Relaxed point defects in ZnMg3O4 (P4/mmm)

Each is one defect in a periodic cell, named by the atoms that it adds and removes. Nearby atoms may have rearranged, and its site needn't be the most stable one. Unless it was free, the lattice is the bulk crystal's, which may come from another functional.

One interstitial Mg atom (Mg37O48Zn12, charge +1, atomic moments summing to 0.7 μB), loosely relaxed in r2SCAN:
97
Lattice="-5.9726 0 8.4397 -2.9863 5.9726 -8.4397 -2.9863 -5.9726 -8.4397" pbc="T T T"
O -5.856 -0.001 -14.843
O -4.511 -1.513 -12.592
Mg -5.967 -0.001 -12.638
O -4.511 1.511 -12.592
Mg -7.417 -1.596 -10.663
O -8.92 -0.002 -10.714
Mg -7.416 1.594 -10.663
Mg -4.475 -1.507 -10.531
O -6.004 -0.001 -10.526
Mg -4.474 1.505 -10.531
Zn -8.237 -0.001 -8.897
O -4.551 -4.451 -8.424
Zn -5.963 -3.027 -8.425
Zn -3.013 -2.933 -8.428
O -7.346 -1.639 -8.435
O -4.446 -1.499 -8.422
Zn -5.793 -0.002 -8.384
O -4.447 1.497 -8.422
O -7.345 1.637 -8.435
Zn -3.014 2.931 -8.427
Zn -5.962 3.025 -8.424
O -4.55 4.45 -8.424
Mg -10.106 -0.001 -7.69
Mg -4.503 -4.446 -6.318
O -8.975 -3.001 -6.257
O -5.987 -2.983 -6.275
Mg -7.491 -1.49 -6.309
Mg -4.49 -1.494 -6.29
O -5.987 -0.001 -6.309
O -2.998 -0.001 -6.284
Mg -7.49 1.487 -6.309
Mg -4.49 1.491 -6.291
O -8.975 2.999 -6.257
O -5.987 2.982 -6.276
Mg -4.503 4.444 -6.318
O -3.017 -2.944 -6.248
O -3.018 2.942 -6.248
Mg -10.505 -1.712 -6.114
O -9.016 -0.001 -6.143
Mg -10.504 1.709 -6.114
O -4.453 -4.479 -4.254
O -4.454 4.477 -4.254
O -7.469 -4.484 -4.203
Mg -8.938 -3.009 -4.171
Mg -5.996 -2.976 -4.218
Mg -3.012 -2.929 -4.193
O -7.476 -1.496 -4.196
O -4.499 -1.481 -4.195
O -1.497 -1.482 -4.205
Mg -8.962 -0.001 -4.154
Mg -5.991 -0.001 -4.198
Mg -3.001 -0.001 -4.202
O -7.476 1.494 -4.196
O -4.498 1.479 -4.195
O -1.497 1.48 -4.205
Mg -3.012 2.927 -4.193
Mg -8.938 3.007 -4.171
Mg -5.996 2.973 -4.218
O -7.468 4.482 -4.203
O -2.987 -2.961 -2.152
O -2.987 2.96 -2.153
Mg -7.457 -4.474 -2.085
O -8.968 -2.99 -2.129
O -5.966 -2.993 -2.137
Mg -7.466 -1.497 -2.092
Mg -4.503 -1.476 -2.093
Mg -1.52 -1.518 -2.134
O -8.97 -0.001 -2.107
O -5.986 -0.001 -2.122
O -2.991 0 -2.11
Mg -7.466 1.495 -2.092
Mg -4.504 1.475 -2.093
Mg -1.52 1.517 -2.135
O -8.968 2.989 -2.128
O -5.966 2.992 -2.137
Mg -7.457 4.473 -2.084
Zn -0.355 0 -0.124
O -7.597 -4.323 0.031
Zn -5.987 -3.001 0.013
O -7.454 -1.479 0.022
O -4.518 -1.489 0.019
Zn -8.914 -0.002 0.014
Zn -5.99 -0.001 0.018
Zn -3.1 -0.001 0.017
O -7.455 1.476 0.021
O -4.519 1.486 0.019
Zn -5.988 2.998 0.013
O -7.596 4.32 0.032
Mg -7.468 -1.453 2.129
Mg -4.498 -1.502 2.131
O -2.97 -0.001 2.127
Mg -7.468 1.451 2.129
Mg -4.498 1.5 2.131
O -5.973 -0.001 2.167
Mg -5.969 -0.001 4.239
Mg -2.991 -0.001 4.177
O -5.982 -0.001 6.341

One interstitial Zn atom (Mg36O48Zn13, charge +2), loosely relaxed in r2SCAN:
97
Lattice="-5.9726 0 8.4397 -2.9863 5.9726 -8.4397 -2.9863 -5.9726 -8.4397" pbc="T T T"
O -5.927 -0.001 -14.777
O -4.486 -1.502 -12.61
Mg -5.967 -0.001 -12.634
O -4.486 1.501 -12.611
Mg -7.428 -1.559 -10.62
O -8.951 -0.001 -10.58
Mg -7.428 1.558 -10.62
Mg -4.468 -1.493 -10.539
O -5.995 0 -10.537
Mg -4.468 1.492 -10.539
Zn -8.431 0 -8.721
O -4.522 -4.404 -8.426
Zn -5.975 -2.987 -8.432
Zn -2.996 -2.937 -8.438
O -7.426 -1.571 -8.426
O -4.466 -1.501 -8.432
Zn -5.831 0 -8.419
O -4.466 1.5 -8.432
O -7.427 1.57 -8.425
Zn -2.996 2.936 -8.438
Zn -5.975 2.985 -8.432
O -4.522 4.403 -8.426
Zn -10.446 -0.001 -7.683
Mg -4.493 -4.451 -6.316
O -8.949 -3.016 -6.264
O -5.974 -2.984 -6.293
O -2.996 -2.958 -6.276
Mg -7.457 -1.518 -6.31
Mg -4.481 -1.488 -6.31
O -9.006 -0.001 -6.327
O -5.996 -0.001 -6.326
O -2.994 -0.001 -6.301
Mg -7.457 1.517 -6.31
Mg -4.481 1.486 -6.31
O -8.949 3.015 -6.264
O -5.974 2.984 -6.293
O -2.996 2.957 -6.276
Mg -4.493 4.449 -6.316
Mg -10.451 -1.735 -6.115
Mg -10.451 1.734 -6.116
O -7.454 -4.489 -4.205
O -4.464 -4.486 -4.234
Mg -8.926 -3.011 -4.178
Mg -5.978 -2.975 -4.221
Mg -3.016 -2.95 -4.201
O -7.479 -1.486 -4.223
O -4.488 -1.483 -4.21
O -1.495 -1.489 -4.217
Mg -8.956 -0.001 -4.182
Mg -5.98 -0.001 -4.213
Mg -2.998 -0.001 -4.218
O -7.479 1.485 -4.222
O -4.488 1.482 -4.21
O -1.495 1.488 -4.216
Mg -3.016 2.949 -4.202
Mg -8.926 3.011 -4.179
Mg -5.977 2.973 -4.221
O -7.453 4.488 -4.205
O -4.465 4.485 -4.234
Mg -1.534 -1.554 -2.174
Mg -1.534 1.552 -2.173
Mg -7.458 -4.451 -2.123
O -8.964 -2.989 -2.132
O -5.962 -2.984 -2.146
O -2.992 -2.983 -2.143
Mg -7.463 -1.488 -2.106
Mg -4.497 -1.483 -2.112
O -8.962 0 -2.118
O -5.974 -0.001 -2.124
O -2.97 -0.001 -2.101
Mg -7.463 1.487 -2.106
Mg -4.497 1.482 -2.112
O -8.964 2.987 -2.132
O -5.961 2.983 -2.146
O -2.992 2.981 -2.143
Mg -7.458 4.449 -2.123
Zn -0.523 0 -0.277
O -7.461 -4.312 -0.038
Zn -5.961 -2.932 0.004
O -7.464 -1.481 0.012
O -4.494 -1.498 0.009
Zn -8.933 -0.001 0.005
Zn -5.996 0 0.003
Zn -3.124 0 0.018
O -7.464 1.479 0.012
O -4.494 1.498 0.009
Zn -5.961 2.931 0.004
O -7.461 4.31 -0.039
Mg -4.48 -1.493 2.132
Mg -7.464 -1.446 2.122
O -5.961 0 2.145
O -2.965 -0.001 2.115
Mg -7.465 1.445 2.122
Mg -4.479 1.492 2.132
Mg -5.968 -0.001 4.218
Mg -2.981 0 4.207
O -5.971 -0.001 6.305

One interstitial Zn atom (Mg36O48Zn13, charge +1, atomic moments summing to 0.8 μB), loosely relaxed in r2SCAN:
97
Lattice="-5.9726 0 8.4397 -2.9863 5.9726 -8.4397 -2.9863 -5.9726 -8.4397" pbc="T T T"
O -5.929 -0.001 -14.718
O -4.484 -1.515 -12.607
Mg -5.962 -0.001 -12.639
O -4.484 1.513 -12.607
Mg -7.428 -1.555 -10.623
O -8.926 -0.001 -10.63
O -5.982 0 -10.553
Mg -7.428 1.554 -10.622
Mg -4.469 -1.496 -10.544
Mg -4.469 1.495 -10.544
Zn -8.477 0 -8.729
O -4.555 -4.418 -8.438
Zn -5.975 -2.988 -8.434
Zn -3.006 -2.932 -8.437
O -7.392 -1.56 -8.436
O -4.46 -1.495 -8.433
Zn -5.847 -0.001 -8.425
O -4.462 1.494 -8.433
O -7.392 1.559 -8.436
Zn -3.007 2.931 -8.437
Zn -5.975 2.987 -8.434
O -4.555 4.417 -8.438
Zn -10.44 -0.001 -7.682
Mg -4.484 -4.461 -6.32
O -8.944 -3.02 -6.252
O -5.974 -2.985 -6.291
O -3.001 -2.953 -6.266
Mg -7.465 -1.508 -6.311
Mg -4.482 -1.491 -6.307
O -9.002 0 -6.259
O -5.987 -0.001 -6.318
O -2.998 -0.001 -6.294
Mg -7.465 1.507 -6.311
Mg -4.482 1.489 -6.307
O -8.944 3.019 -6.252
O -5.974 2.984 -6.292
O -3.002 2.952 -6.266
Mg -4.484 4.46 -6.32
Mg -10.451 -1.729 -6.127
Mg -10.45 1.728 -6.127
O -7.453 -4.488 -4.203
O -4.464 -4.481 -4.236
Mg -8.923 -3.013 -4.178
Mg -5.978 -2.979 -4.221
Mg -3.017 -2.951 -4.204
O -7.473 -1.488 -4.215
O -4.489 -1.48 -4.211
O -1.5 -1.491 -4.223
Mg -8.959 -0.001 -4.181
Mg -5.984 0 -4.213
Mg -2.997 -0.001 -4.221
O -7.473 1.487 -4.215
O -4.489 1.479 -4.211
O -1.5 1.49 -4.223
Mg -8.923 3.012 -4.178
Mg -5.978 2.977 -4.222
Mg -3.018 2.95 -4.205
O -7.453 4.486 -4.203
O -4.465 4.48 -4.236
O -5.957 -2.979 -2.154
O -2.993 -2.979 -2.151
Mg -1.532 -1.546 -2.176
Mg -1.532 1.544 -2.176
O -5.957 2.978 -2.154
O -2.992 2.977 -2.152
Mg -7.455 -4.461 -2.094
O -8.968 -2.987 -2.14
Mg -7.463 -1.49 -2.103
Mg -4.498 -1.483 -2.115
O -8.963 0 -2.126
O -5.974 -0.001 -2.133
O -2.982 0 -2.117
Mg -7.463 1.49 -2.102
Mg -4.498 1.482 -2.115
O -8.968 2.986 -2.14
Mg -7.455 4.459 -2.094
Zn -0.471 -0.001 -0.282
O -7.463 -4.205 -0.002
Zn -5.951 -2.928 0.005
O -4.5 -1.492 0.009
O -7.465 -1.45 0.012
Zn -8.936 -0.001 0.003
Zn -5.995 0 0.002
Zn -3.109 0 0.014
O -7.466 1.449 0.012
O -4.501 1.491 0.009
Zn -5.952 2.927 0.005
O -7.464 4.204 -0.002
Mg -4.481 -1.496 2.136
Mg -7.466 -1.447 2.118
O -2.975 -0.001 2.121
Mg -7.466 1.446 2.118
Mg -4.481 1.495 2.136
O -5.962 0 2.152
Mg -5.966 -0.001 4.213
Mg -2.98 0 4.202
O -5.991 -0.001 6.257

O in place of one Mg atom (Mg35O49Zn12, charge -2), loosely relaxed in r2SCAN:
96
Lattice="-5.9726 0 8.4397 -2.9863 5.9726 -8.4397 -2.9863 -5.9726 -8.4397" pbc="T T T"
O -6.099 -0.147 -14.805
O -4.825 1.827 -13.452
Mg -5.904 0.068 -12.768
Mg -7.463 -1.48 -10.576
Mg -4.466 -1.482 -10.578
O -8.949 -0.011 -10.608
O -5.985 0.002 -10.589
Mg -7.471 1.486 -10.578
Mg -4.483 1.498 -10.402
O -4.486 -4.486 -8.475
Zn -5.946 -2.989 -8.471
O -7.461 -1.519 -8.481
O -4.517 -1.462 -8.496
Zn -6.007 -0.009 -8.462
O -7.451 1.493 -8.465
O -4.498 4.454 -8.485
Zn -11.885 0.049 -8.371
Zn -9.012 0.05 -8.36
O -4.484 1.5 -8.413
Zn -5.997 3 -8.44
Mg -4.371 -4.474 -6.351
O -3.167 -2.809 -6.41
Mg -7.447 -1.538 -6.376
Mg -4.528 -1.436 -6.389
Mg -4.498 4.449 -6.351
O -5.999 -2.988 -6.332
Mg -10.45 -1.417 -6.349
O -8.831 -0.128 -6.323
O -5.966 0.007 -6.325
O -2.989 0.03 -6.328
Mg -7.54 1.49 -6.342
Mg -4.483 1.502 -6.342
O -5.948 2.986 -6.317
O -2.978 2.962 -6.325
Mg -3.094 -2.875 -4.298
O -10.434 -1.522 -4.254
Mg -8.844 -0.12 -4.287
Mg -2.976 0.022 -4.253
Mg -9.015 2.916 -4.317
O -7.466 -4.491 -4.244
O -4.503 -4.466 -4.243
Mg -8.963 -3.015 -4.245
Mg -5.98 -2.996 -4.248
O -7.432 -1.537 -4.222
O -4.506 -1.453 -4.229
O -1.504 -1.477 -4.237
Mg -5.958 0.005 -4.237
O -7.43 1.472 -4.243
O -4.472 1.498 -4.235
Mg -5.984 2.986 -4.237
Mg -2.98 3.002 -4.25
O -7.457 4.479 -4.225
O -4.479 4.469 -4.229
Mg -5.952 5.965 -4.247
O -10.143 1.204 -3.824
Mg -7.459 -4.496 -2.165
O -8.961 -2.992 -2.163
O -5.954 -2.987 -2.164
O -2.981 -2.994 -2.186
O -5.963 0 -2.15
O -2.983 0.003 -2.172
O -5.97 2.975 -2.154
O -2.979 2.981 -2.17
Mg -7.447 -1.529 -2.097
Mg -4.483 -1.495 -2.113
Mg -1.478 -1.497 -2.135
O -8.904 -0.049 -2.078
Mg -7.479 1.483 -2.13
Mg -4.472 1.496 -2.128
Mg -1.473 1.488 -2.129
O -8.945 2.994 -2.123
Mg -7.468 4.484 -2.128
O -7.461 -4.485 -0.182
O -7.442 -1.504 -0.009
O -4.455 -1.471 -0.041
Zn -8.943 -0.036 0.011
Zn -5.968 -0.012 -0.003
Zn -2.958 -0.002 -0.022
O -7.459 1.493 -0.018
O -4.472 1.49 -0.028
Zn -8.946 3.013 0.007
Zn -5.97 2.99 -0.014
O -7.452 4.474 -0.021
Zn -8.906 -3.04 0.051
Zn -6.021 -3.05 0.084
O -5.818 -2.867 2.089
Mg -7.467 -1.614 2.098
Mg -4.456 -1.463 2.093
O -5.971 0.017 2.115
O -3 0.002 2.112
Mg -7.462 1.487 2.087
Mg -4.468 1.486 2.085
O -5.968 2.957 2.117
Mg -5.971 -0.026 4.19
O -7.461 1.488 4.2
O -5.979 -0.011 6.27

O in place of one Mg atom (Mg35O49Zn12, charge -4), relaxed in r2SCAN:
96
Lattice="-5.9726 0 8.4397 -2.9863 5.9726 -8.4397 -2.9863 -5.9726 -8.4397" pbc="T T T"
O -6.309 -0.144 -14.578
O -4.524 -1.432 -12.718
Mg -5.96 0.042 -12.661
O -4.48 1.485 -12.505
O -8.978 0.006 -10.559
O -6.007 0.004 -10.568
Mg -7.479 1.534 -10.558
O -5.934 2.999 -10.564
Mg -7.475 -1.498 -10.527
Mg -4.462 -1.506 -10.542
Mg -4.468 1.481 -10.517
O -4.519 4.451 -8.457
Zn -3.059 5.824 -8.454
O -4.491 -4.509 -8.408
Zn -5.87 -2.972 -8.435
O -7.472 -1.495 -8.446
O -4.555 -1.424 -8.439
Zn -2.992 -0.069 -8.419
Zn -8.94 0.05 -8.412
Zn -5.985 -0.003 -8.424
O -7.439 1.494 -8.428
O -4.485 1.501 -8.43
Zn -2.975 2.937 -8.385
Zn -5.975 2.973 -8.439
O -10.53 0.668 -7.629
Mg -10.482 -0.976 -6.411
Mg -4.499 -4.541 -6.264
O -5.966 -3.005 -6.301
Mg -7.42 -1.538 -6.309
Mg -4.467 -1.455 -6.348
O -5.926 0.005 -6.276
O -2.995 0.036 -6.275
Mg -7.539 1.47 -6.283
Mg -4.494 1.472 -6.302
O -3.063 2.932 -6.288
O -5.991 2.966 -6.272
Mg -4.543 4.395 -6.278
O -3.106 -2.87 -6.195
O -8.689 -0.125 -6.161
O -7.447 -4.507 -4.256
Mg -8.999 -2.914 -4.315
O -1.528 1.482 -4.257
O -4.486 -4.494 -4.208
Mg -5.931 -2.954 -4.247
Mg -2.943 -3.03 -4.226
O -7.418 -1.53 -4.192
O -4.437 -1.438 -4.245
Mg -8.958 0.002 -4.199
Mg -5.992 -0.031 -4.181
Mg -2.991 0.017 -4.229
O -7.458 1.498 -4.171
O -4.489 1.498 -4.196
Mg -9.012 2.924 -4.247
Mg -5.996 2.96 -4.178
Mg -2.98 3.024 -4.244
O -7.466 4.481 -4.177
Mg -5.96 5.95 -4.203
O -4.549 4.424 -4.142
O -9.129 -2.964 -2.403
Mg -7.499 -4.485 -2.275
O -5.747 -2.921 -2.339
Mg -4.46 -1.471 -2.141
Mg -1.489 -1.514 -2.129
O -8.957 -0.02 -2.105
O -5.923 0.033 -2.126
O -2.959 0.016 -2.141
Mg -7.467 1.452 -2.072
Mg -4.472 1.508 -2.108
Mg -1.464 1.547 -2.107
O -8.962 2.979 -2.142
O -5.969 2.968 -2.123
O -3.011 2.988 -2.132
Mg -7.471 4.44 -2.091
Mg -7.498 -1.762 -1.904
O -7.407 -3.449 -0.763
O -7.489 4.295 -0.058
O -4.427 -1.486 0.003
Zn -2.976 0.007 0.015
Zn -5.944 0.066 0.004
O -7.465 1.521 0.009
O -4.45 1.499 0.005
Zn -5.972 3.004 0.049
O -7.385 -1.203 0.148
Zn -5.892 -2.925 0.161
Zn -8.526 -3.64 0.645
Mg -7.457 -1.482 2.13
Mg -7.478 1.532 2.1
Mg -4.485 1.485 2.122
O -5.923 2.936 2.126
O -5.87 -2.871 2.173
Mg -4.483 -1.462 2.154
O -5.953 0.038 2.195
O -3.063 -0.019 2.158
O -7.458 -1.486 4.229
Mg -5.989 0.003 4.211
O -5.982 -0.007 6.288

O in place of one Mg atom (Mg35O49Zn12, charge -1, atomic moments summing to 0.9 μB), loosely relaxed in r2SCAN:
96
Lattice="-5.9726 0 8.4397 -2.9863 5.9726 -8.4397 -2.9863 -5.9726 -8.4397" pbc="T T T"
O -6.112 -0.139 -14.81
O -4.954 1.491 -13.614
Mg -6.059 -0.064 -12.722
Mg -7.471 -1.491 -10.55
Mg -4.465 -1.489 -10.57
O -8.941 -0.007 -10.602
O -5.961 0.014 -10.631
Mg -7.481 1.49 -10.561
Mg -4.48 1.491 -10.433
O -4.48 -4.483 -8.467
Zn -5.952 -2.988 -8.47
O -7.444 -1.507 -8.474
O -4.488 -1.475 -8.476
O -7.448 1.491 -8.459
O -4.49 4.453 -8.476
Zn -5.993 -0.008 -8.445
Zn -11.889 0.05 -8.401
O -4.48 1.49 -8.427
Zn -5.995 2.989 -8.445
Zn -9.011 0.057 -8.348
Mg -4.437 -4.482 -6.363
O -3.126 -2.852 -6.369
Mg -7.442 -1.527 -6.364
Mg -4.518 -1.444 -6.364
Mg -4.518 4.424 -6.365
O -5.984 -2.991 -6.326
Mg -10.435 -1.418 -6.349
O -8.832 -0.114 -6.311
O -5.954 0.004 -6.315
O -2.982 0.013 -6.317
Mg -7.532 1.491 -6.336
Mg -4.48 1.491 -6.342
O -5.955 2.978 -6.314
O -2.982 2.969 -6.317
Mg -3.073 -2.928 -4.282
Mg -8.855 -0.064 -4.277
Mg -8.856 3.047 -4.276
O -7.467 -4.482 -4.244
O -4.508 -4.483 -4.24
Mg -8.957 -2.995 -4.245
Mg -5.98 -2.99 -4.239
O -10.453 -1.461 -4.249
O -7.44 -1.519 -4.218
O -4.492 -1.472 -4.23
Mg -5.956 0.004 -4.23
Mg -2.978 0.006 -4.245
O -7.413 1.492 -4.228
O -4.466 1.491 -4.232
Mg -5.955 2.98 -4.23
Mg -2.977 2.975 -4.245
O -7.44 4.501 -4.219
O -4.49 4.456 -4.229
O -10.13 1.491 -3.981
Mg -7.457 -4.483 -2.159
O -8.965 -2.979 -2.17
O -5.956 -2.985 -2.162
O -2.975 -3.007 -2.19
O -2.976 -0.007 -2.171
O -2.976 2.986 -2.17
Mg -7.448 -1.519 -2.104
Mg -4.485 -1.502 -2.112
Mg -1.479 -1.503 -2.13
O -8.939 -0.007 -2.138
O -5.965 0 -2.146
Mg -7.458 1.491 -2.117
Mg -4.468 1.49 -2.122
Mg -1.475 1.489 -2.124
O -8.939 2.988 -2.138
O -5.965 2.981 -2.145
Mg -7.448 4.501 -2.103
O -7.465 -4.481 -0.17
Zn -8.904 -3.04 0.039
O -7.456 -1.497 -0.013
O -4.459 -1.485 -0.035
Zn -8.942 -0.024 0.007
Zn -5.965 -0.01 -0.007
Zn -2.966 -0.005 -0.032
O -7.466 1.491 -0.017
O -4.471 1.491 -0.025
Zn -8.942 3.007 0.007
Zn -5.965 2.993 -0.007
O -7.456 4.48 -0.011
Zn -6.026 -3.049 0.093
O -5.847 -2.878 2.129
Mg -7.45 -1.574 2.091
Mg -4.457 -1.464 2.076
O -5.97 0.015 2.121
O -2.998 -0.002 2.113
Mg -7.461 1.49 2.085
Mg -4.475 1.49 2.082
O -5.97 2.966 2.122
O -7.467 -1.529 4.19
Mg -5.971 0.003 4.194
Mg -2.995 -0.002 4.2
O -7.46 1.49 4.201
O -5.979 -0.013 6.269

O in place of one Mg atom (Mg35O49Zn12, charge -3, atomic moments summing to 0.9 μB), loosely relaxed in r2SCAN:
96
Lattice="-5.9726 0 8.4397 -2.9863 5.9726 -8.4397 -2.9863 -5.9726 -8.4397" pbc="T T T"
O -6.276 -0.312 -14.377
Mg -8.895 -0.014 -12.679
Mg -5.928 0.036 -12.55
O -4.469 1.495 -12.483
O -8.954 0 -10.626
Mg -7.491 -1.484 -10.503
Mg -4.438 -1.511 -10.52
O -5.977 -0.005 -10.528
Mg -7.511 1.509 -10.522
Mg -4.464 1.494 -10.5
O -4.508 -4.461 -8.476
Zn -5.974 2.961 -8.45
O -4.49 4.465 -8.452
Zn -5.917 -2.975 -8.418
O -7.414 -1.557 -8.439
O -4.462 -1.474 -8.446
Zn -6.018 -0.027 -8.425
O -7.422 1.49 -8.419
O -4.463 1.503 -8.427
Zn -9.242 0.245 -8.181
O -11.133 0.79 -7.191
Mg -4.207 -4.559 -6.329
O -5.968 -2.984 -6.306
O -3.077 -2.82 -6.28
Mg -7.445 -1.521 -6.34
Mg -4.48 -1.466 -6.342
Mg -10.53 -1.253 -6.315
O -8.784 -0.106 -6.263
O -5.934 0.004 -6.296
O -2.968 0.036 -6.298
Mg -7.524 1.492 -6.312
Mg -4.476 1.471 -6.322
O -3.003 2.942 -6.3
O -5.978 2.958 -6.29
Mg -4.568 4.37 -6.305
O -7.452 -4.483 -4.27
Mg -5.908 -2.967 -4.268
Mg -2.932 -3.03 -4.265
Mg -8.958 -2.94 -4.252
Mg -9.001 2.938 -4.261
O -4.453 -4.462 -4.2
O -10.433 -1.484 -4.185
O -7.438 -1.491 -4.218
O -4.451 -1.447 -4.23
Mg -8.988 0.039 -4.247
Mg -5.977 -0.007 -4.216
Mg -2.978 0.008 -4.234
O -7.461 1.496 -4.2
O -4.479 1.485 -4.209
Mg -5.995 2.964 -4.18
Mg -2.997 3.029 -4.219
O -7.467 4.483 -4.202
O -4.56 4.384 -4.11
Mg -7.415 -4.437 -2.279
O -5.89 -2.908 -2.27
O -8.959 -2.978 -2.205
O -2.974 -2.97 -2.118
Mg -7.447 -1.53 -2.105
Mg -4.463 -1.486 -2.146
Mg -1.496 -1.518 -2.143
O -8.931 -0.002 -2.113
O -5.955 0.018 -2.132
O -2.962 0.006 -2.144
Mg -7.468 1.488 -2.091
Mg -4.467 1.504 -2.104
Mg -1.474 1.54 -2.131
O -8.94 3.007 -2.109
O -5.981 2.957 -2.105
O -2.976 2.979 -2.139
Mg -7.424 4.49 -2.114
O -7.206 -4.162 -0.443
Zn -0.076 -0.075 -0.163
O -4.445 -1.475 -0.018
O -7.441 -1.427 0.01
Zn -8.951 -0.036 0.016
Zn -5.974 0.026 0.01
Zn -2.979 0.02 0.018
O -7.461 1.5 0.007
O -4.479 1.479 -0.001
Zn -8.926 2.981 0.034
Zn -5.958 3.034 0.043
O -7.436 4.451 -0.026
Zn -5.897 -2.899 0.102
Zn -8.776 -3.172 0.189
O -5.854 -2.869 2.15
Mg -7.458 -1.549 2.115
Mg -4.474 -1.461 2.14
O -5.971 0.022 2.142
O -3.024 -0.027 2.125
Mg -7.459 1.518 2.112
Mg -4.444 1.498 2.107
O -5.962 2.965 2.141
O -7.453 -1.486 4.222
Mg -5.965 -0.005 4.197
O -7.462 1.498 4.214
O -5.973 0.005 6.274

O in place of one Zn atom (Mg36O49Zn11, charge -2), loosely relaxed in r2SCAN:
96
Lattice="-5.9726 0 8.4397 -2.9863 5.9726 -8.4397 -2.9863 -5.9726 -8.4397" pbc="T T T"
O -6.436 -0.156 -15.548
O -5.541 0.122 -14.404
Mg -5.965 -0.006 -12.548
Mg -7.485 -1.501 -10.562
O -8.953 -0.002 -10.594
O -5.974 -0.003 -10.565
Mg -7.488 1.491 -10.57
Mg -4.46 -1.518 -10.543
Mg -4.456 1.518 -10.542
O -4.642 -4.332 -8.524
Zn -2.997 -3.124 -8.458
Zn -6.008 -2.944 -8.478
O -7.439 -1.486 -8.457
O -4.456 -1.47 -8.454
O -7.449 1.482 -8.458
O -4.466 1.473 -8.452
Zn -6.029 2.93 -8.501
O -4.678 4.318 -8.542
Zn -9.071 0.002 -8.438
Zn -5.968 -0.004 -8.448
Zn -3.004 3.161 -8.448
Mg -4.483 -4.51 -6.446
Mg -10.419 -1.489 -6.385
Mg -4.468 -1.509 -6.359
Mg -4.468 1.48 -6.359
Mg -10.342 1.582 -6.388
Mg -4.581 4.398 -6.419
O -8.948 -2.99 -6.289
O -5.978 -2.982 -6.302
O -2.976 -2.996 -6.331
Mg -7.453 -1.493 -6.342
O -8.869 0.008 -6.315
O -5.949 -0.007 -6.311
O -2.984 0.001 -6.311
Mg -7.441 1.485 -6.339
O -8.931 3.014 -6.286
O -5.997 2.954 -6.293
O -2.992 3.001 -6.32
O -4.478 -4.506 -4.26
Mg -2.972 -3.013 -4.25
O -4.47 -1.498 -4.251
O -4.477 4.495 -4.27
O -7.459 -4.474 -4.243
Mg -8.952 -2.994 -4.219
Mg -5.967 -3 -4.24
O -10.415 -1.516 -4.185
O -7.454 -1.493 -4.231
Mg -8.957 0.002 -4.228
Mg -5.965 -0.005 -4.235
Mg -2.976 -0.001 -4.244
O -10.395 1.524 -4.174
O -7.453 1.49 -4.225
O -4.473 1.491 -4.25
Mg -8.943 3.003 -4.207
Mg -5.977 2.984 -4.224
Mg -2.974 3 -4.242
O -7.457 4.475 -4.239
O -5.962 -2.983 -2.18
O -3.015 -3.017 -2.202
O -8.947 -0.002 -2.153
O -5.969 -0.002 -2.166
O -2.998 -0.001 -2.175
O -5.961 2.978 -2.175
O -3.01 3.008 -2.195
Mg -7.509 -4.526 -2.08
O -8.946 -2.997 -2.143
Mg -7.464 -1.503 -2.124
Mg -4.465 -1.496 -2.14
Mg -1.466 -1.456 -2.111
Mg -7.465 1.502 -2.114
Mg -4.464 1.492 -2.134
Mg -1.462 1.454 -2.102
O -8.944 3.001 -2.136
Mg -7.506 4.528 -2.077
O -7.349 -4.375 -0.011
Zn -5.967 -2.952 -0.046
O -7.48 -1.476 -0.018
O -4.529 -1.49 -0.026
Zn -8.956 0.006 -0.024
Zn -5.976 0.003 -0.021
Zn -2.869 -0.001 -0.023
O -7.482 1.482 -0.014
O -4.523 1.487 -0.024
Zn -5.965 2.96 -0.024
O -7.342 4.382 -0.014
Mg -7.473 -1.478 2.082
Mg -4.503 -1.487 2.086
O -5.994 0.008 2.127
O -3.063 -0.01 2.115
Mg -7.473 1.505 2.083
Mg -4.486 1.493 2.087
O -7.472 -1.498 4.186
Mg -5.972 0.005 4.195
Mg -2.998 0 4.189
O -7.475 1.501 4.188
O -5.978 -0.001 6.186
